Relaxed structures: P4132 Nb3Al2C(100) on Fm-3m Cu(100)

1 cell of Nb3Al2C(100) on 8 of Cu(100), with [001] along [001]; the film is strained by +0.8% and +0.8% in the plane and −0.4% along its normal. The learned potential PET-MAD placed the film on the substrate, for up to three pairs of terminations. DFT then relaxed up to 6 Å on each side of the interface, with the rest of the substrate held and the rest of the film rigid, and the same atoms of each slab alone.

The interface (14 Al, 7 C, 56 Cu and 21 Nb atoms), relaxed in r2SCAN+rVV10:
98
Lattice="5.0479 5.0479 0 -5.0479 5.0479 0 0 0 38.4" pbc="T T F"
Cu 0 2.523 7.432
Cu -2.524 5.047 7.432
Cu 0 5.047 7.432
Cu 2.524 5.047 7.432
Cu -2.524 7.571 7.432
Cu 0 7.571 7.432
Cu 2.524 7.571 7.432
Cu 0 10.095 7.432
Cu 1.261 1.261 9.15
Cu -1.263 3.784 9.15
Cu 1.261 3.784 9.15
Cu 3.785 3.785 9.15
Cu -1.263 6.308 9.15
Cu 1.261 6.308 9.15
Cu 3.785 6.308 9.15
Cu 1.261 8.832 9.15
Cu 0.001 0.001 10.928
Cu -2.523 2.525 10.928
Cu 0.001 2.525 10.928
Cu 2.525 2.525 10.928
Cu -2.523 5.049 10.928
Cu 0.001 5.049 10.928
Cu 2.525 5.049 10.928
Cu 0.001 7.573 10.928
Cu -1.262 1.262 12.682
Cu 1.262 1.262 12.682
Cu -3.786 3.786 12.682
Cu -1.262 3.786 12.682
Cu 1.262 3.786 12.682
Cu 3.786 3.786 12.682
Cu -1.262 6.31 12.682
Cu 1.262 6.31 12.682
Cu -0.005 0.025 14.433
Cu -0.002 2.501 14.411
Cu 0.014 5.048 14.423
Cu -2.521 7.542 14.444
Cu 0.012 7.563 14.405
Cu -2.526 2.531 14.47
Cu 2.532 5.037 14.501
Cu -2.526 5.067 14.452
Cu -1.148 1.326 16.237
Cu 1.208 3.627 16.174
Cu -1.216 3.846 16.177
Cu -3.827 3.9 16.205
Cu -1.266 6.301 16.243
Cu 1.204 6.338 16.18
Cu -1.185 8.721 16.177
Cu -3.78 6.312 16.352
Cu 2.542 4.962 17.521
Cu -2.542 2.72 17.759
Cu 0.121 4.833 18.048
Cu 0.049 7.465 17.979
Cu -2.472 5.287 18.082
Cu -0.096 9.869 18.262
Cu -0.053 2.238 18.419
Cu 2.573 2.712 18.46
Nb 2.396 6.095 19.629
Al -1.676 3.776 19.759
C -0.609 0.703 19.956
Nb -0.52 6.322 20.188
Al 0.946 3.763 20.258
Nb -3.579 5.971 20.513
Nb 3.731 3.906 21.071
Al 1.412 8.1 21.387
C -1.88 6.853 21.718
Nb -0.99 1.821 21.831
Al 1.438 5.554 22.182
Nb -1.419 4.731 22.363
Nb 1.594 2.634 22.922
Al -4.322 4.858 23.12
C -0.517 3.089 23.541
Nb -0.548 7.278 23.511
Al 3.267 4.849 23.884
Nb -2.651 2.657 24.103
Nb 0.333 4.727 24.739
Al -2.523 5.58 24.904
Nb -0.106 1.791 25.281
C 0.718 6.835 25.286
Al 2.526 3.052 25.663
Nb 0.311 8.951 25.851
Nb 2.392 5.979 26.444
Al -1.8 3.784 26.668
C 4.522 5.538 27.028
Nb -0.549 6.412 27.057
Al 0.713 3.781 27.44
Nb -3.465 6.01 27.64
Nb 3.636 3.893 28.211
Al 1.437 8.104 28.405
Nb -1.013 1.765 28.723
C -1.887 6.848 28.88
Al 1.403 5.592 29.212
Nb -1.384 4.728 29.381
Nb 1.399 2.718 30.006
Al -4.215 4.814 30.261
Nb -0.502 7.36 30.325
C -0.626 3.013 30.5
Al 3.246 4.797 30.902
Nb -2.483 2.555 30.997

The strained slab of P4132 Nb3Al2C(100) alone (14 Al, 7 C and 21 Nb atoms), relaxed in r2SCAN+rVV10:
42
Lattice="5.0479 5.0479 0 -5.0479 5.0479 0 0 0 25.6" pbc="T T F"
Nb 2.538 6.088 7.067
Al -1.726 3.83 7.156
C 4.415 5.666 7.538
Al 0.906 3.795 7.811
Nb -0.475 6.316 7.788
Nb -3.657 5.831 8.093
Nb 3.731 3.901 8.656
Al 1.453 8.093 8.856
C -1.883 6.834 9.182
Nb -0.995 1.821 9.341
Al 1.474 5.577 9.672
Nb -1.396 4.722 9.869
Nb 1.609 2.588 10.428
Al -4.308 4.827 10.644
C -0.491 3.095 11.049
Nb -0.531 7.255 11.013
Al 3.272 4.834 11.4
Nb -2.631 2.632 11.616
Nb 0.35 4.716 12.266
Al -2.505 5.574 12.419
Nb -0.088 1.785 12.796
C 0.736 6.829 12.801
Al 2.544 3.046 13.178
Nb 0.328 8.946 13.367
Nb 2.41 5.973 13.959
Al -1.782 3.778 14.183
C 4.54 5.532 14.544
Nb -0.531 6.406 14.572
Al 0.731 3.776 14.955
Nb -3.447 6.004 15.155
Nb 3.654 3.887 15.726
Al 1.455 8.099 15.92
Nb -0.995 1.759 16.239
C -1.869 6.842 16.395
Al 1.421 5.586 16.727
Nb -1.366 4.723 16.896
Nb 1.416 2.712 17.521
Al -4.197 4.808 17.776
Nb -0.484 7.354 17.84
C -0.608 3.007 18.015
Al 3.263 4.791 18.417
Nb -2.465 2.55 18.512

The interface (14 Al, 7 C, 56 Cu and 21 Nb atoms), relaxed in r2SCAN+rVV10:
98
Lattice="5.0479 5.0479 0 -5.0479 5.0479 0 0 0 38.4" pbc="T T F"
Cu 0 2.523 7.353
Cu -2.524 5.047 7.353
Cu 0 5.047 7.353
Cu 2.524 5.047 7.353
Cu -2.524 7.571 7.353
Cu 0 7.571 7.353
Cu 2.524 7.571 7.353
Cu 0 10.095 7.353
Cu 1.261 1.261 9.071
Cu -1.263 3.784 9.071
Cu 1.261 3.784 9.071
Cu 3.785 3.785 9.071
Cu -1.263 6.308 9.071
Cu 1.261 6.308 9.071
Cu 3.785 6.308 9.071
Cu 1.261 8.832 9.071
Cu 0.001 0.001 10.848
Cu -2.523 2.525 10.848
Cu 0.001 2.525 10.848
Cu 2.525 2.525 10.848
Cu -2.523 5.049 10.848
Cu 0.001 5.049 10.848
Cu 2.525 5.049 10.848
Cu 0.001 7.573 10.848
Cu -1.262 1.262 12.602
Cu 1.262 1.262 12.602
Cu -3.786 3.786 12.602
Cu -1.262 3.786 12.602
Cu 1.262 3.786 12.602
Cu 3.786 3.786 12.602
Cu -1.262 6.31 12.602
Cu 1.262 6.31 12.602
Cu -0.007 7.568 14.33
Cu -2.524 2.528 14.382
Cu 2.519 2.549 14.365
Cu 0.006 2.554 14.357
Cu -2.512 5.04 14.391
Cu -0.009 5.027 14.352
Cu 2.505 5.046 14.374
Cu -5.038 5.052 14.351
Cu -1.224 1.245 16.095
Cu 1.258 1.328 16.093
Cu 1.185 6.268 16.112
Cu -1.231 6.364 16.12
Cu -1.246 8.847 16.118
Cu 1.185 8.805 16.107
Cu -1.192 3.781 16.18
Cu 1.273 3.813 16.243
Cu -2.581 5.055 17.655
Cu 2.44 7.479 17.694
Cu 2.504 5.149 17.922
Cu 0.06 2.456 17.962
Cu -5.028 5.057 17.959
Cu -2.321 7.62 17.961
Cu -0.111 5.218 18.108
Cu 0.104 7.714 18.303
C 3.599 4.072 19.173
Nb -1.746 3.586 19.65
Al -3.084 6.093 19.722
Nb 1.319 3.808 19.913
Nb 4.112 5.901 20.346
Al 1.329 6.691 20.334
Nb -1.213 8.059 21.02
C -0.334 2.985 21.058
Al -3.671 4.249 21.493
Nb -0.769 5.167 21.609
Nb 1.26 2.155 22.241
Al 2.12 5.048 22.339
Nb -1.651 2.59 22.777
C -1.681 6.815 22.782
Al 4.61 5.003 23.158
Nb 0.446 7.226 23.357
Nb -2.521 5.138 23.998
Al 0.332 4.287 24.162
C -2.942 3.021 24.551
Nb 2.958 3.027 24.553
Al 0.315 1.767 24.929
Nb 2.535 5.958 25.119
Nb 0.457 8.936 25.742
Al -0.396 6.105 25.911
Nb -1.664 3.458 26.298
C 3.395 4.293 26.317
Al -2.919 6.102 26.697
Nb 1.283 3.872 26.879
Nb -0.795 0.903 27.508
Al 1.417 6.798 27.697
C -0.376 3.026 28.061
Nb -1.195 8.062 28.082
Al -3.62 4.26 28.468
Nb -0.801 5.152 28.574
Nb 1.334 2.198 29.268
Al 2.131 5.005 29.537
Nb -1.698 2.573 29.658
C -1.658 6.825 29.901
Al 4.809 5.08 30.274
Nb 0.357 7.16 30.342
Nb -2.42 5.107 30.863
Al 0.147 4.18 31.086

The strained slab of P4132 Nb3Al2C(100) alone (14 Al, 7 C and 21 Nb atoms), relaxed in r2SCAN+rVV10:
42
Lattice="5.0479 5.0479 0 -5.0479 5.0479 0 0 0 25.6" pbc="T T F"
Nb -1.806 3.499 7.038
Al -2.853 6.164 7.177
Nb 1.157 3.673 7.299
C 2.755 4.82 7.676
Nb -0.691 1.008 7.883
Al 1.464 6.641 7.93
C -0.433 3.039 8.538
Nb -1.31 8.106 8.624
Al -3.69 4.229 8.856
Nb -0.816 5.15 9.015
Nb 1.224 2.181 9.743
Al 2.111 5.013 9.848
Nb -1.704 2.588 10.271
C -1.692 6.777 10.254
Al 4.642 5.008 10.631
Nb 0.449 7.197 10.815
Nb -2.53 5.162 11.458
Al 0.291 4.294 11.636
C -2.982 3.043 12.024
Nb 2.943 3.065 11.996
Al 0.292 1.778 12.404
Nb 2.511 5.97 12.594
Nb 0.433 8.947 13.217
Al -0.419 6.116 13.387
Nb -1.688 3.469 13.773
C 3.371 4.305 13.792
Al -2.943 6.114 14.172
Nb 1.26 3.883 14.354
Nb -0.818 0.914 14.983
Al 1.393 6.809 15.172
C -0.399 3.038 15.536
Nb -1.219 8.073 15.557
Al -3.643 4.271 15.943
Nb -0.824 5.163 16.049
Nb 1.311 2.21 16.743
Al 2.108 5.016 17.012
Nb -1.721 2.585 17.134
C -1.681 6.836 17.376
Al 4.785 5.092 17.749
Nb 0.334 7.171 17.817
Nb -2.444 5.118 18.338
Al 0.124 4.191 18.561

The interface (14 Al, 7 C, 56 Cu and 21 Nb atoms), relaxed in r2SCAN+rVV10:
98
Lattice="5.0479 5.0479 0 -5.0479 5.0479 0 0 0 38.4" pbc="T T F"
Cu 0 2.523 7.459
Cu -2.524 5.047 7.459
Cu 0 5.047 7.459
Cu 2.524 5.047 7.459
Cu -2.524 7.571 7.459
Cu 0 7.571 7.459
Cu 2.524 7.571 7.459
Cu 0 10.095 7.459
Cu 1.261 1.261 9.177
Cu -1.263 3.784 9.177
Cu 1.261 3.784 9.177
Cu 3.785 3.785 9.177
Cu -1.263 6.308 9.177
Cu 1.261 6.308 9.177
Cu 3.785 6.308 9.177
Cu 1.261 8.832 9.177
Cu 0.001 0.001 10.955
Cu -2.523 2.525 10.955
Cu 0.001 2.525 10.955
Cu 2.525 2.525 10.955
Cu -2.523 5.049 10.955
Cu 0.001 5.049 10.955
Cu 2.525 5.049 10.955
Cu 0.001 7.573 10.955
Cu -1.262 1.262 12.709
Cu 1.262 1.262 12.709
Cu -3.786 3.786 12.709
Cu -1.262 3.786 12.709
Cu 1.262 3.786 12.709
Cu 3.786 3.786 12.709
Cu -1.262 6.31 12.709
Cu 1.262 6.31 12.709
Cu 0.008 7.563 14.447
Cu 0.005 2.541 14.476
Cu 2.501 2.521 14.451
Cu -5.034 5.039 14.461
Cu -2.525 5.026 14.465
Cu -0.024 5.031 14.488
Cu 2.508 5.05 14.471
Cu 2.514 7.576 14.466
Cu -1.233 1.293 16.159
Cu -1.326 6.324 16.195
Cu 1.203 6.326 16.234
Cu -1.241 8.787 16.182
Cu -1.345 3.763 16.338
Cu 1.238 3.765 16.252
Cu -3.761 6.246 16.251
Cu 1.248 8.818 16.287
Cu 2.616 5.048 17.766
Cu -0.185 5.188 17.918
Cu 0.13 2.422 17.957
Cu 4.962 5.086 18.05
Cu 2.409 7.399 18.08
Cu -2.461 7.482 18.097
Cu -0.029 7.66 18.107
Cu -2.782 4.969 18.311
Al -1.174 3.517 19.522
Nb 1.418 4.297 19.728
Nb -1.262 6.268 20.214
Al -0.707 9.159 20.175
Nb 0.803 1.624 20.636
C 0.767 5.927 20.849
Al -3.103 4.118 21.063
Nb 2.873 6.402 21.169
Nb -0.165 4.177 22.015
Al 2.729 3.341 22.053
C -0.461 2.071 22.422
Nb 0.301 7.154 22.514
Al -2.322 5.888 22.854
Nb 4.954 5.038 22.968
Nb -2.176 2.931 23.661
Al 2.028 5.18 23.832
Nb 0.755 2.53 24.243
C 0.76 8.459 24.247
Al -0.495 5.189 24.627
Nb -1.367 8.023 24.786
Nb -3.426 5.044 25.422
Al 3.836 5.899 25.612
C 2.029 2.106 25.994
Nb 1.205 7.158 25.989
Al -1.21 3.371 26.37
Nb 1.622 4.214 26.547
Nb -1.354 6.292 27.16
Al -0.479 9.149 27.375
C 0.784 5.854 27.721
Nb 0.773 1.648 27.755
Al -3.019 4.106 28.143
Nb 2.899 6.332 28.346
Nb -0.107 4.223 28.961
Al 2.755 3.374 29.102
Nb 0.327 7.18 29.383
C -0.501 2.09 29.54
Al -2.234 5.865 29.946
Nb 4.959 5.008 30.203
Nb -2.191 2.84 30.733
Al 1.901 5.204 30.849
Nb 0.89 2.5 30.979
C 0.914 8.429 30.974

The strained slab of P4132 Nb3Al2C(100) alone (14 Al, 7 C and 21 Nb atoms), relaxed in r2SCAN+rVV10:
42
Lattice="5.0479 5.0479 0 -5.0479 5.0479 0 0 0 25.6" pbc="T T F"
Al -1.087 3.293 7.005
Nb 1.451 4.133 7.27
Nb -1.32 6.216 7.766
Al -0.713 9.156 7.848
C 0.69 5.889 8.203
Nb 0.758 1.66 8.451
Al -3.087 4.068 8.588
Nb 2.749 6.256 8.849
Nb -0.122 4.234 9.585
Al 2.685 3.331 9.657
C -0.571 2.124 10.021
Nb 0.261 7.139 10.021
Al -2.36 5.867 10.425
Nb 4.867 5.027 10.586
Nb -2.221 2.931 11.242
Al 1.986 5.166 11.427
Nb 0.72 2.519 11.819
C 0.72 8.423 11.794
Al -0.535 5.179 12.212
Nb -1.393 7.998 12.372
Nb -3.462 5.029 13.006
Al 3.8 5.885 13.196
C 1.992 2.092 13.578
Nb 1.169 7.143 13.573
Al -1.246 3.356 13.954
Nb 1.586 4.2 14.131
Nb -1.391 6.277 14.744
Al -0.516 9.135 14.959
Nb 0.736 1.633 15.339
C 0.748 5.84 15.305
Al -3.056 4.092 15.727
Nb 2.863 6.317 15.93
Nb -0.143 4.209 16.545
Al 2.719 3.36 16.686
Nb 0.291 7.165 16.967
C -0.538 2.076 17.124
Al -2.271 5.851 17.53
Nb 4.923 4.994 17.787
Nb -2.227 2.825 18.318
Al 1.865 5.189 18.434
Nb 0.854 2.486 18.563
C 0.878 8.415 18.558
